Relaxed point defects in CdCuAgSiTe4 (I-4)

Each is one defect in a periodic cell, named by the atoms that it adds and removes. Nearby atoms may have rearranged, and its site needn't be the most stable one. Unless it was free, the lattice is the bulk crystal's, which may come from another functional.

Te in place of one Cu atom (Ag6Cd6Cu5Si6Te25, charge +3), loosely relaxed in r2SCAN:
48
Lattice="-9.4622 3.1541 -5.9741 -3.1541 9.4622 5.9741 3.1541 9.4622 -5.9741" pbc="T T T"
Ag -6.396 9.333 -9.106
Te -4.587 11.029 -7.774
Te -8.034 14.25 -7.783
Te -7.879 7.649 -7.506
Cu -6.34 6.337 -5.965
Te -6.389 12.605 -5.97
Cd -3.126 9.394 -5.886
Te -7.663 4.722 -4.508
Te -4.955 7.853 -4.451
Te 1.344 7.878 -4.513
Te -1.362 11.055 -4.518
Te -7.606 17.328 -4.514
Te -7.916 10.832 -4.178
Te -4.75 14.308 -4.203
Si -6.226 3.212 -3.091
Ag -9.327 6.443 -3.126
Si -0.071 9.403 -3.09
Ag -3.131 6.299 -2.972
Si -6.226 9.384 -2.896
Ag -3.01 12.505 -2.863
Si -6.373 15.831 -2.884
Ag -9.583 12.724 -2.848
Te -1.579 1.8 -1.53
Te -4.722 4.501 -1.513
Te -7.888 8.104 -1.459
Te -1.595 8.139 -1.513
Te -11.05 10.802 -1.471
Te -4.712 10.821 -1.472
Te -7.903 14.425 -1.452
Te -1.599 14.444 -1.496
Te -4.707 17.155 -1.511
Cd -0.099 6.219 -0.141
Cd -6.214 6.354 -0.057
Cu -3.152 3.142 -0.044
Cu -9.437 9.506 0.011
Cu -3.167 9.453 0.021
Cd -6.277 12.634 0.017
Cu -3.202 15.768 0.008
Cd -0.096 12.689 0.099
Te -1.84 4.717 1.489
Te -4.493 7.895 1.537
Te -8.063 11.032 1.501
Te -1.82 11.025 1.51
Te -4.509 14.201 1.527
Si -3.149 6.308 2.993
Ag -6.281 9.472 2.991
Si -3.168 12.611 2.973
Cd -3.176 9.475 5.936

Te in place of one Cu atom (Ag6Cd6Cu5Si6Te25, charge +1), loosely relaxed in r2SCAN:
48
Lattice="-9.4622 3.1541 -5.9741 -3.1541 9.4622 5.9741 3.1541 9.4622 -5.9741" pbc="T T T"
Ag -6.164 9.555 -8.941
Te -8.04 14.291 -7.872
Te -7.802 7.708 -7.558
Te -4.7 11.479 -7.575
Cd -3.3 9.545 -6.15
Cu -6.299 6.358 -6.004
Cd 3.114 9.488 -5.959
Cd -3.016 15.58 -6.013
Te -7.177 12.9 -5.39
Te -7.568 4.685 -4.57
Te -1.398 10.979 -4.619
Te -4.883 7.862 -4.504
Te 1.365 7.865 -4.47
Te -7.649 17.329 -4.491
Te -4.881 14.165 -4.27
Te -8.093 10.63 -3.82
Ag -9.222 6.414 -3.181
Si -6.194 3.099 -3.122
Si -0.058 9.445 -3.112
Ag -3.056 6.352 -3.006
Si 0.01 15.73 -3.007
Si -6.205 9.257 -2.875
Ag -2.984 12.452 -2.925
Si -6.318 15.835 -2.932
Ag -9.735 12.853 -2.685
Te -1.54 1.806 -1.56
Te -4.618 4.469 -1.638
Te -1.653 14.451 -1.555
Te -1.509 8.119 -1.492
Te -4.663 10.744 -1.509
Te -7.829 14.438 -1.457
Te -4.736 17.216 -1.519
Te -7.802 7.945 -1.375
Te -11.116 10.761 -1.426
Cu -3.147 3.12 -0.057
Cd 0.017 6.223 -0.061
Cu -9.442 9.412 -0.027
Cu -3.123 9.404 0.031
Cd -6.214 12.592 -0.044
Cd -0.075 12.689 -0.016
Cu -3.186 15.841 -0.029
Te -8.016 10.993 1.389
Te -1.812 4.688 1.468
Te -4.495 7.82 1.49
Te -1.812 11.065 1.482
Te -4.476 14.214 1.472
Ag -6.257 9.466 2.936
Si -3.131 12.656 2.957

Te in place of one Si atom (Ag6Cd6Cu6Si5Te25, charge +2), relaxed in r2SCAN:
48
Lattice="-9.4622 3.1541 -5.9741 -3.1541 9.4622 5.9741 3.1541 9.4622 -5.9741" pbc="T T T"
Ag -6.32 9.45 -8.988
Te -7.889 7.709 -7.467
Te -4.722 11.219 -7.537
Te -7.878 13.976 -7.55
Cu -6.362 12.536 -6.09
Cu -6.415 6.376 -5.878
Cd -3.214 9.522 -5.861
Te -4.818 14.002 -4.76
Te -7.775 17.467 -4.674
Te -1.316 11.073 -4.486
Te -7.67 4.689 -4.439
Te -4.97 7.896 -4.403
Te 1.362 7.894 -4.449
Te -7.683 11.078 -4.441
Si -6.264 3.123 -2.997
Ag -9.456 6.331 -2.998
Ag -3.115 6.323 -2.972
Si -6.31 9.513 -2.983
Si -0.032 9.462 -3
Ag -3.165 12.58 -3.045
Te -6.307 15.701 -2.988
Si -0.042 15.733 -3.027
Ag -9.481 12.591 -2.909
Te -7.881 8.122 -1.555
Te -1.641 14.4 -1.556
Te -1.549 1.816 -1.517
Te -4.679 4.49 -1.545
Te -1.598 8.138 -1.499
Te -11.107 10.797 -1.523
Te -4.721 10.855 -1.503
Te -4.585 17.281 -1.292
Te -8.101 14.275 -1.213
Cd -6.228 6.359 -0.106
Cu -9.458 9.498 -0.091
Cd -0.081 12.554 -0.104
Cd -0.022 0.008 -0.012
Cu -3.112 3.174 -0.019
Cd -0.013 6.355 0.012
Cu -3.163 9.502 0.015
Cd -6.265 12.552 0.117
Cu -3.12 15.758 0.05
Te -1.795 4.74 1.496
Te -4.511 7.898 1.496
Te -8.112 10.958 1.538
Te -1.765 11.014 1.542
Te -4.476 14.189 1.551
Ag -6.248 9.459 3.024
Si -3.106 12.614 2.996

Te in place of one Si atom (Ag6Cd6Cu6Si5Te25, charge +1, atomic moments summing to 0.7 μB), relaxed in r2SCAN:
48
Lattice="-9.4622 3.1541 -5.9741 -3.1541 9.4622 5.9741 3.1541 9.4622 -5.9741" pbc="T T T"
Ag -6.329 9.436 -8.976
Ag -6.332 15.799 -8.943
Te -7.879 7.695 -7.451
Te -4.707 11.192 -7.54
Te -7.886 13.964 -7.514
Cu -6.332 12.521 -6.092
Cd 3.139 9.468 -5.976
Cu -6.415 6.344 -5.859
Cd -3.189 9.516 -5.87
Te -4.785 13.993 -4.758
Te -7.824 17.505 -4.711
Te -7.672 11.069 -4.455
Te -1.308 11.067 -4.471
Te -7.704 4.694 -4.4
Te -4.969 7.896 -4.42
Te 1.371 7.898 -4.433
Si -6.28 3.124 -2.995
Ag -3.115 6.328 -2.984
Si -6.308 9.504 -2.987
Si -0.021 9.461 -2.991
Ag -3.155 12.574 -3.036
Te -6.321 15.719 -3
Si -0.041 15.753 -3.023
Ag -9.472 12.605 -2.949
Te -4.674 4.482 -1.557
Te -1.65 14.418 -1.567
Te -1.542 1.813 -1.517
Te -7.88 8.125 -1.545
Te -1.597 8.134 -1.499
Te -11.1 10.831 -1.549
Te -4.723 10.85 -1.509
Te -4.57 17.293 -1.287
Te -8.097 14.235 -1.205
Cd -6.226 6.344 -0.115
Cu -9.465 9.518 -0.106
Cd -0.09 12.58 -0.11
Cu -3.113 3.166 -0.019
Cd -0.014 6.347 0.013
Cu -3.166 9.502 0.014
Cd -6.269 12.541 0.121
Cu -3.109 15.762 0.063
Te -1.803 4.744 1.502
Te -4.517 7.897 1.49
Te -8.125 10.959 1.539
Te -1.774 11.034 1.528
Te -4.475 14.186 1.543
Ag -6.25 9.469 3.019
Si -3.109 12.62 3

Ag in place of one Te atom (Ag7Cd6Cu6Si6Te23, charge -1), relaxed in r2SCAN:
48
Lattice="-9.4622 3.1541 -5.9741 -3.1541 9.4622 5.9741 3.1541 9.4622 -5.9741" pbc="T T T"
Ag -6.282 9.428 -9.041
Te -4.574 11.151 -7.579
Te -7.922 7.754 -7.452
Te -7.84 14.046 -7.519
Cu -6.392 12.32 -6.338
Cd -3.016 9.403 -5.973
Cd -9.461 15.819 -5.96
Cu -6.483 6.419 -5.793
Cd -3.194 14.671 -5.29
Te 1.381 7.881 -4.507
Te -4.984 8.018 -4.466
Te -1.251 11.067 -4.51
Te -7.631 17.323 -4.491
Te -7.618 11.239 -4.403
Te -7.731 4.749 -4.323
Ag -5.484 13.64 -4.207
Ag -3.062 12.773 -3.215
Si -6.212 3.166 -3.026
Ag -3.133 6.436 -3.037
Si 0.072 9.491 -3.024
Si -6.428 15.539 -3.004
Ag -9.378 6.568 -2.86
Si -6.298 9.562 -2.929
Ag -9.509 12.769 -2.884
Te -1.555 1.765 -1.567
Te -4.663 4.57 -1.594
Te -4.68 11.053 -1.612
Te -1.539 14.453 -1.573
Te -4.784 17.051 -1.61
Te -1.592 8.246 -1.533
Te -11.002 10.828 -1.53
Te -7.621 8.105 -1.349
Te -8.082 14.535 -1.291
Cu -3.075 3.211 -0.078
Cu -9.409 9.421 -0.074
Cu -3.169 15.797 -0.073
Cd -0.005 6.481 -0.008
Cu -3.292 9.547 -0.018
Cd -12.55 12.642 -0.007
Cd -6.369 12.71 -0.016
Te -4.607 7.732 1.321
Te -1.737 4.804 1.493
Te -8.074 11.019 1.464
Te -1.843 11.077 1.489
Te -4.501 14.248 1.496
Si -3.15 6.4 2.915
Ag -6.262 9.362 2.924
Si -3.164 12.671 2.984

Ag in place of one Te atom (Ag7Cd6Cu6Si6Te23, charge -3), relaxed in r2SCAN:
48
Lattice="-9.4622 3.1541 -5.9741 -3.1541 9.4622 5.9741 3.1541 9.4622 -5.9741" pbc="T T T"
Ag -6.642 9.502 -9.098
Ag -6.232 15.913 -8.71
Te -4.653 11.081 -7.733
Te -7.975 7.702 -7.426
Te -7.344 14.138 -6.894
Cd -3.112 9.413 -6.051
Cu -6.147 12.089 -6.065
Cd -9.315 15.849 -5.916
Cd -9.441 21.988 -5.946
Cu -6.449 6.359 -5.844
Cd -2.99 14.843 -5.363
Ag -5.514 14.203 -4.711
Te 1.19 7.949 -4.601
Te -1.495 11.078 -4.582
Te -5.007 7.967 -4.467
Te -7.746 4.725 -4.37
Te -7.664 11.046 -4.368
Te -7.745 17.531 -4.336
Ag -3.363 12.902 -3.442
Si -6.408 15.69 -3.067
Si -6.234 3.167 -3.027
Ag -3.07 6.514 -3.05
Si 0.161 9.782 -2.955
Ag -3.127 18.83 -3.026
Si -6.315 9.47 -2.866
Ag -9.474 12.737 -2.933
Te -4.604 4.574 -1.688
Te -4.656 11 -1.635
Te -1.541 14.311 -1.614
Te -4.771 17.062 -1.567
Te -1.559 1.745 -1.527
Te -1.524 8.233 -1.535
Te -10.977 10.791 -1.544
Te -8.013 14.521 -1.375
Te -7.611 8.029 -1.251
Cu -3.191 3.148 -0.062
Cu -3.182 9.534 -0.05
Cd -6.324 12.685 -0.07
Cu -3.132 15.683 -0.147
Cd -0.103 6.404 0.036
Cu -9.419 9.397 -0.021
Te -4.516 7.773 1.391
Te -8.057 11.048 1.445
Te -1.807 11.111 1.482
Te -4.501 14.223 1.488
Te -1.765 4.664 1.554
Si -3.141 6.313 2.955
Si -3.188 12.632 2.986

Cu in place of one Te atom (Ag6Cd6Cu7Si6Te23, charge +1), relaxed in r2SCAN:
48
Lattice="-9.4622 3.1541 -5.9741 -3.1541 9.4622 5.9741 3.1541 9.4622 -5.9741" pbc="T T T"
Ag -6.2 9.412 -8.985
Si -3.171 12.611 -8.973
Ag -6.338 15.796 -8.935
Te -7.895 7.736 -7.464
Te -4.653 11.208 -7.458
Te -7.922 14.008 -7.47
Cu -6.436 12.401 -6.162
Cd -3.053 9.349 -6.016
Cu -6.428 6.401 -5.861
Cu 0.111 12.559 -5.91
Cu -6.349 18.838 -5.903
Cd -9.459 22.041 -5.947
Te -1.359 11.035 -4.48
Te -7.711 4.732 -4.409
Te 1.359 7.843 -4.439
Te -4.965 7.936 -4.44
Te -7.584 17.158 -4.421
Te -7.658 11.2 -4.332
Cu -5.924 13.225 -3.73
Ag -3.149 6.32 -2.967
Si -6.295 9.513 -2.972
Si 0.011 9.46 -3
Ag -3.197 12.609 -3.001
Si -6.268 15.376 -3.039
Ag -3.231 18.881 -2.909
Ag -9.574 12.719 -2.819
Te -1.63 14.437 -1.606
Te -4.781 16.958 -1.597
Te -1.556 1.748 -1.509
Te -4.633 4.392 -1.527
Te -7.876 8.131 -1.503
Te -1.635 8.198 -1.517
Te -11.033 10.76 -1.461
Te -4.803 10.978 -1.502
Te -7.999 14.477 -1.355
Cd -5.825 6.593 -0.431
Cd -0.028 6.419 -0.072
Cu -3.185 9.601 -0.003
Cd -0.047 12.7 -0.004
Cu -3.171 15.776 -0.018
Cd -6.434 12.691 0.122
Te -1.751 4.789 1.489
Te -4.48 7.985 1.548
Te -1.796 11.098 1.537
Te -4.5 14.205 1.523
Te -8.155 10.989 1.551
Si -3.139 6.322 2.962
Si -3.169 12.642 3.021

Cu in place of one Te atom (Ag6Cd6Cu7Si6Te23, charge +3), loosely relaxed in r2SCAN:
48
Lattice="-9.4622 3.1541 -5.9741 -3.1541 9.4622 5.9741 3.1541 9.4622 -5.9741" pbc="T T T"
Ag -6.268 9.464 -9.003
Si -3.155 12.593 -8.945
Te -7.845 14.035 -7.571
Te -7.878 7.747 -7.497
Te -4.661 11.15 -7.482
Cu -6.553 12.31 -6.316
Cd -3.087 9.368 -5.946
Cu -6.307 18.867 -5.908
Cu -6.58 6.461 -5.763
Te -1.234 10.974 -4.568
Te 1.394 7.812 -4.53
Te -7.667 17.266 -4.473
Te -7.723 4.664 -4.425
Te -4.968 7.909 -4.402
Te -7.624 11.169 -4.377
Cu -6.993 13.475 -3.394
Si 0.083 9.422 -3.056
Ag -3.119 6.305 -2.963
Ag -9.389 6.378 -3.005
Ag -3.193 18.888 -2.964
Si -6.248 9.539 -2.917
Ag -9.55 12.686 -2.851
Si -6.491 15.695 -2.891
Ag -2.76 12.264 -2.734
Te -1.53 1.759 -1.56
Te -1.592 8.207 -1.569
Te -1.591 14.448 -1.613
Te -4.764 17.008 -1.59
Te -4.623 4.394 -1.529
Te -7.851 8.137 -1.49
Te -10.987 10.75 -1.494
Te -4.74 10.947 -1.43
Te -8.075 14.495 -1.24
Cd -5.796 6.587 -0.406
Cd -0.072 6.409 -0.108
Cd -0.039 12.655 -0.074
Cu -3.173 15.747 -0.052
Cu -2.997 3.121 0.009
Cu -3.114 9.566 0.011
Cd -6.36 12.665 0.17
Te -1.711 4.763 1.469
Te -8.131 10.998 1.549
Te -1.732 11.088 1.52
Te -4.467 14.217 1.525
Te -4.428 7.976 1.55
Si -3.096 6.306 2.935
Si -3.131 12.627 2.984
Cd -3.148 9.406 5.912

Cu in place of one Te atom (Ag6Cd6Cu7Si6Te23, charge -1), relaxed in r2SCAN:
48
Lattice="-9.4622 3.1541 -5.9741 -3.1541 9.4622 5.9741 3.1541 9.4622 -5.9741" pbc="T T T"
Ag -6.3 9.307 -9.142
Te -4.618 11.097 -7.679
Te -7.934 7.783 -7.432
Te -7.762 14.017 -7.429
Cu -5.989 12.549 -6.105
Cd -3.027 9.466 -5.963
Cd -9.435 9.695 -5.936
Cu -6.481 6.468 -5.778
Cd -3.744 13.993 -5.754
Te 1.397 7.913 -4.497
Te -1.235 11.107 -4.471
Te -7.553 17.242 -4.513
Te -4.974 8.053 -4.44
Te -7.524 11.317 -4.435
Te -7.704 4.74 -4.338
Cu -5.592 13.766 -4.027
Ag -3.222 12.738 -3.205
Si -6.198 3.112 -3.072
Ag -3.136 6.491 -2.994
Si 0.115 9.518 -2.973
Ag -9.408 6.528 -2.854
Si -6.32 9.6 -2.925
Ag -9.463 12.766 -2.899
Si -6.335 15.547 -2.907
Te -1.561 1.771 -1.569
Te -4.72 4.561 -1.562
Te -11.01 10.823 -1.556
Te -1.592 14.458 -1.64
Te -4.75 17.113 -1.562
Te -1.572 8.289 -1.495
Te -4.697 11.035 -1.549
Te -7.63 8.107 -1.392
Te -8.073 14.575 -1.283
Cu -3.07 3.226 -0.083
Cu -9.414 9.409 -0.116
Cd -12.536 12.65 -0.03
Cd -6.375 12.743 -0.001
Cd -0.01 12.692 -0.038
Cu -3.147 15.815 -0.046
Cu -3.28 9.548 0.072
Te -4.622 7.689 1.25
Te -8.054 10.981 1.433
Te -1.72 4.817 1.477
Te -1.819 11.122 1.514
Te -4.516 14.283 1.533
Si -3.173 6.416 2.865
Ag -6.199 9.336 2.869
Si -3.169 12.692 3.004

Cu in place of one Te atom (Ag6Cd6Cu7Si6Te23, charge -3), relaxed in r2SCAN:
48
Lattice="-9.4622 3.1541 -5.9741 -3.1541 9.4622 5.9741 3.1541 9.4622 -5.9741" pbc="T T T"
Ag -6.68 9.588 -9.028
Ag -6.286 15.788 -8.673
Te -4.68 11.138 -7.668
Te -7.966 7.679 -7.435
Te -7.274 14.121 -6.675
Cd -3.123 9.439 -6
Cu -0.026 12.592 -5.993
Cd -9.31 15.886 -5.958
Cu -6.403 6.296 -5.913
Cd -9.445 21.977 -5.949
Cu -5.62 12.312 -5.691
Cd -3.194 14.823 -5.408
Te 1.161 7.962 -4.613
Cu -5.634 14.434 -4.65
Te -5 7.902 -4.462
Te -1.496 11.093 -4.498
Te -7.725 4.707 -4.388
Te -7.515 11.059 -4.422
Te -7.819 17.647 -4.344
Ag -3.752 12.75 -3.706
Si -6.381 15.858 -3.152
Si -6.234 3.136 -3.026
Ag -3.084 6.437 -3.021
Ag -9.404 12.709 -3.026
Si -6.319 9.418 -2.865
Si 0.181 9.772 -2.907
Te -1.57 14.276 -1.694
Te -4.658 4.547 -1.611
Te -10.985 10.828 -1.606
Te -4.662 10.927 -1.611
Te -4.767 17.116 -1.556
Te -1.565 1.743 -1.53
Te -1.518 8.187 -1.537
Te -7.931 14.536 -1.499
Te -7.681 8.009 -1.267
Cu -3.11 15.672 -0.188
Cd -6.308 12.695 -0.105
Cu -9.46 9.43 -0.05
Cu -3.187 9.456 -0.034
Cd -0.033 6.421 0.052
Te -4.57 7.691 1.372
Te -8.048 11.054 1.418
Te -1.81 11.095 1.454
Te -4.49 14.22 1.474
Te -1.718 4.657 1.554
Si -3.143 6.282 2.94
Ag -6.264 9.373 2.928
Si -3.182 12.611 2.97

Cu in place of one Te atom (Ag6Cd6Cu7Si6Te23, charge +2, atomic moments summing to 0.7 μB), relaxed in r2SCAN:
48
Lattice="-9.4622 3.1541 -5.9741 -3.1541 9.4622 5.9741 3.1541 9.4622 -5.9741" pbc="T T T"
Ag -6.255 9.508 -8.931
Si -3.17 12.604 -8.938
Te -7.876 7.723 -7.481
Te -7.876 14.04 -7.489
Te -4.665 11.228 -7.404
Cu -6.482 12.44 -6.125
Cd -3.08 9.324 -6.016
Cd -9.45 22.027 -5.992
Cu -6.315 18.897 -5.924
Cu -6.497 6.392 -5.821
Te -1.269 10.949 -4.554
Te 1.386 7.816 -4.489
Te -7.722 4.691 -4.405
Te -4.959 7.9 -4.427
Te -7.667 11.062 -4.401
Te -7.68 17.34 -4.437
Cu -6.956 13.477 -3.754
Si -6.436 15.594 -3.056
Ag -3.131 6.312 -2.97
Ag -9.422 6.356 -2.957
Si 0.079 9.432 -3.021
Si -6.246 9.503 -2.923
Ag -9.471 12.689 -2.898
Ag -3.206 18.894 -2.939
Ag -2.753 12.276 -2.716
Te -1.594 14.468 -1.59
Te -4.776 16.971 -1.643
Te -1.531 1.753 -1.539
Te -4.623 4.397 -1.526
Te -7.85 8.126 -1.47
Te -1.6 8.197 -1.549
Te -10.983 10.791 -1.507
Te -4.753 10.938 -1.443
Te -8.019 14.481 -1.329
Cd -5.797 6.583 -0.393
Cd -0.105 6.345 -0.122
Cu -3.03 3.098 0.025
Cu -3.127 9.575 0.013
Cd -0.03 12.715 -0.015
Cu -3.192 15.769 -0.04
Cd -6.381 12.679 0.132
Te -1.741 4.735 1.499
Te -1.739 11.092 1.525
Te -4.478 14.209 1.525
Te -4.433 7.981 1.56
Te -8.136 11.015 1.558
Si -3.097 6.317 2.952
Si -3.136 12.626 2.995

Cu in place of one Te atom (Ag6Cd6Cu7Si6Te23, charge -2, atomic moments summing to 0.6 μB), loosely relaxed in r2SCAN:
48
Lattice="-9.4622 3.1541 -5.9741 -3.1541 9.4622 5.9741 3.1541 9.4622 -5.9741" pbc="T T T"
Ag -6.566 9.557 -9.015
Ag -6.277 15.824 -8.701
Te -4.58 11.079 -7.645
Te -7.943 7.693 -7.436
Te -7.485 14.034 -6.936
Cd -9.41 15.883 -5.967
Cd -9.403 22.033 -5.95
Cu -6.403 6.341 -5.866
Cd -3.005 9.455 -5.892
Cd -9.448 9.571 -5.899
Cu -5.691 12.417 -5.867
Cd -3.309 14.783 -5.523
Te 1.241 7.968 -4.556
Cu -5.71 14.396 -4.621
Te -7.697 4.719 -4.351
Te -4.963 7.929 -4.444
Te -7.493 11.105 -4.445
Te -1.386 11.159 -4.366
Te -7.793 17.579 -4.412
Ag -3.852 12.644 -3.831
Si -6.406 15.832 -3.097
Si -6.198 3.122 -3.032
Ag -3.092 6.411 -2.997
Ag -9.389 12.715 -3.018
Si -6.312 9.442 -2.883
Si 0.154 9.636 -2.854
Te -1.602 14.335 -1.683
Te -4.628 4.511 -1.582
Te -10.992 10.851 -1.607
Te -4.665 10.94 -1.62
Te -4.764 17.126 -1.556
Te -1.558 1.737 -1.533
Te -1.532 8.183 -1.484
Te -7.961 14.543 -1.451
Te -7.685 8.023 -1.291
Cu -9.462 9.444 -0.081
Cd -6.3 12.706 -0.093
Cu -3.128 15.712 -0.135
Cu -3.115 3.127 0.008
Cu -3.245 9.458 -0.003
Te -4.619 7.663 1.347
Te -8.038 11.038 1.405
Te -1.825 11.075 1.475
Te -4.485 14.227 1.497
Te -1.708 4.707 1.557
Si -3.159 6.312 2.94
Ag -6.253 9.374 2.911
Si -3.171 12.621 2.987

Cu in place of one Si atom (Ag6Cd6Cu7Si5Te24, charge -3), relaxed in r2SCAN:
48
Lattice="-9.4622 3.1541 -5.9741 -3.1541 9.4622 5.9741 3.1541 9.4622 -5.9741" pbc="T T T"
Cd -6.309 12.602 -11.927
Ag -6.221 9.386 -9.026
Si -3.144 12.556 -8.957
Ag -6.347 15.788 -8.851
Te -7.867 7.65 -7.468
Te -4.69 11.191 -7.486
Te -7.909 13.961 -7.394
Cu -6.345 6.191 -5.952
Cd -3.021 9.389 -6.025
Cd -9.438 9.468 -5.979
Cu -6.234 12.587 -5.998
Cd -9.43 15.935 -5.95
Cu -6.43 18.973 -6.019
Cd -3.227 15.635 -5.941
Te -4.987 7.889 -4.521
Te -7.651 11.049 -4.467
Te -4.991 14.17 -4.476
Te -7.623 17.347 -4.496
Te -7.713 4.706 -4.366
Te 1.399 7.884 -4.38
Te -1.34 11.051 -4.423
Ag -3.13 6.332 -3.069
Ag -3.23 12.622 -3.076
Si -6.31 9.446 -2.994
Si 0.028 9.486 -2.97
Ag -9.415 12.7 -2.955
Cu -6.302 15.772 -2.979
Si -0.047 15.785 -3.007
Ag -3.158 18.868 -2.879
Te -4.697 4.514 -1.573
Te -11.068 10.89 -1.609
Te -1.634 14.428 -1.565
Te -1.562 1.797 -1.516
Te -7.881 8.138 -1.464
Te -1.585 8.116 -1.516
Te -4.766 10.842 -1.5
Te -7.9 14.438 -1.508
Te -4.697 17.083 -1.498
Cu -3.164 3.159 -0.005
Cu -3.184 9.486 -0.002
Cd -6.445 12.669 -0.037
Cu -3.115 15.843 0.028
Te -1.798 4.741 1.514
Te -4.541 7.869 1.46
Te -8.119 10.979 1.516
Te -1.789 11.076 1.469
Te -4.477 14.175 1.46
Si -3.141 12.625 2.972

Cu in place of one Si atom (Ag6Cd6Cu7Si5Te24, charge -2, atomic moments summing to 0.8 μB), relaxed in r2SCAN:
48
Lattice="-9.4622 3.1541 -5.9741 -3.1541 9.4622 5.9741 3.1541 9.4622 -5.9741" pbc="T T T"
Cd -6.305 12.609 -11.93
Ag -6.217 9.379 -9.012
Si -3.147 12.568 -8.951
Ag -6.345 15.788 -8.865
Te -7.854 7.645 -7.475
Te -4.69 11.185 -7.48
Te -7.908 13.957 -7.416
Cd -3.031 9.392 -5.988
Cd -9.437 9.466 -5.979
Cu -6.242 12.585 -6.005
Cd -3.219 15.665 -5.957
Cd -9.438 15.899 -5.955
Cu -6.415 18.96 -6.015
Cu -6.341 6.194 -5.948
Te -4.985 7.882 -4.512
Te -7.656 11.053 -4.465
Te -5.02 14.199 -4.5
Te -7.597 17.322 -4.51
Te -7.711 4.708 -4.371
Te 1.4 7.879 -4.396
Te -1.344 11.06 -4.422
Ag -3.135 6.321 -3.063
Ag -3.242 12.641 -3.063
Si -6.306 9.455 -3
Si 0.016 9.474 -2.969
Ag -9.432 12.691 -2.96
Cu -6.293 15.776 -2.941
Ag -3.147 18.883 -2.903
Te -4.7 4.513 -1.556
Te -11.066 10.875 -1.591
Te -1.632 14.43 -1.562
Te -1.556 1.798 -1.52
Te -7.882 8.144 -1.482
Te -1.593 8.109 -1.518
Te -4.767 10.856 -1.504
Te -7.908 14.422 -1.507
Te -4.683 17.116 -1.495
Cu -3.156 3.15 -0.01
Cu -3.184 9.493 -0.01
Cd -6.444 12.66 -0.017
Cu -3.117 15.832 0.025
Te -1.799 4.736 1.51
Te -4.536 7.876 1.459
Te -8.124 10.984 1.526
Te -1.793 11.069 1.474
Te -4.483 14.174 1.461
Si -3.192 6.322 2.96
Si -3.141 12.626 2.973

Cd in place of one Te atom (Ag6Cd7Cu6Si6Te23, charge +2), relaxed in r2SCAN:
48
Lattice="-9.4622 3.1541 -5.9741 -3.1541 9.4622 5.9741 3.1541 9.4622 -5.9741" pbc="T T T"
Ag -6.304 9.497 -8.972
Te -7.877 7.702 -7.503
Te -4.63 11.202 -7.491
Te -7.863 14.035 -7.496
Cu -6.447 12.353 -6.219
Cu -6.34 18.897 -5.985
Cu -6.385 6.367 -5.928
Cd -3.117 9.439 -5.865
Te -7.674 4.736 -4.455
Te 1.362 7.892 -4.477
Te -1.273 11.042 -4.491
Cd -5.009 13.935 -4.462
Te -7.669 17.336 -4.472
Te -4.967 7.887 -4.431
Te -7.664 11.11 -4.408
Si -6.289 3.16 -3.024
Ag -3.145 6.306 -2.977
Ag -9.436 6.37 -3.005
Si -6.29 9.495 -2.972
Si 0.028 9.452 -2.96
Ag -3.173 18.917 -2.981
Ag -2.984 12.501 -2.905
Ag -9.499 12.67 -2.94
Si -6.379 15.793 -2.924
Te -1.558 1.777 -1.543
Te -4.68 4.458 -1.524
Te -7.86 8.107 -1.481
Te -1.598 8.142 -1.512
Te -11.036 10.81 -1.525
Te -4.751 10.927 -1.52
Te -7.949 14.452 -1.466
Te -1.614 14.459 -1.548
Te -4.76 17.134 -1.519
Cd -6.184 6.295 -0.093
Cu -3.077 3.142 -0.032
Cd 0.005 6.365 -0.02
Cu -3.197 9.514 -0.022
Cd -12.6 12.611 -0.016
Cd -0.059 12.632 0.006
Cu -3.189 15.803 -0.009
Cd -6.358 12.67 0.06
Te -1.777 4.756 1.476
Te -4.528 7.904 1.504
Te -8.126 11.014 1.496
Te -1.816 11.042 1.513
Te -4.502 14.215 1.513
Si -3.145 6.318 2.95
Si -3.155 12.632 2.979

Cd in place of one Te atom (Ag6Cd7Cu6Si6Te23, charge -2), loosely relaxed in r2SCAN:
48
Lattice="-9.4622 3.1541 -5.9741 -3.1541 9.4622 5.9741 3.1541 9.4622 -5.9741" pbc="T T T"
Ag -6.589 9.497 -9.086
Ag -6.224 15.905 -8.67
Te -4.68 11.101 -7.7
Te -7.96 7.707 -7.441
Te -7.516 14.018 -7.065
Cd -3.152 9.389 -6.072
Cu -6.28 12.085 -6.089
Cu -6.244 18.834 -5.984
Cd -9.348 15.824 -5.932
Cd -9.433 22.021 -5.948
Cu -6.458 6.364 -5.844
Cd -2.88 14.987 -5.351
Cd -5.439 14.125 -4.732
Te 1.219 7.961 -4.574
Te -1.474 11.051 -4.638
Te -5.008 7.953 -4.462
Te -7.749 4.741 -4.357
Te -7.73 17.475 -4.366
Te -7.72 11.011 -4.348
Ag -3.173 12.942 -3.453
Si -6.256 3.17 -3.018
Ag -3.072 6.493 -3.049
Si 0.094 9.743 -2.989
Si -6.454 15.695 -3.005
Ag -3.123 18.856 -3.016
Si -6.305 9.464 -2.874
Ag -9.505 12.719 -2.912
Te -4.624 4.583 -1.677
Te -4.65 11.032 -1.68
Te -1.539 14.366 -1.588
Te -4.773 17.06 -1.581
Te -1.55 1.767 -1.524
Te -1.535 8.226 -1.538
Te -10.97 10.782 -1.499
Te -8.026 14.491 -1.358
Te -7.592 8.019 -1.235
Cu -3.179 3.174 -0.078
Cu -3.165 9.594 -0.093
Cu -3.141 15.728 -0.116
Cd -0.12 6.364 0.023
Cd -6.316 12.655 -0.044
Te -4.461 7.846 1.42
Te -8.077 11.038 1.469
Te -1.798 11.103 1.49
Te -4.498 14.224 1.485
Te -1.775 4.652 1.577
Si -3.112 6.334 2.968
Si -3.178 12.64 2.981
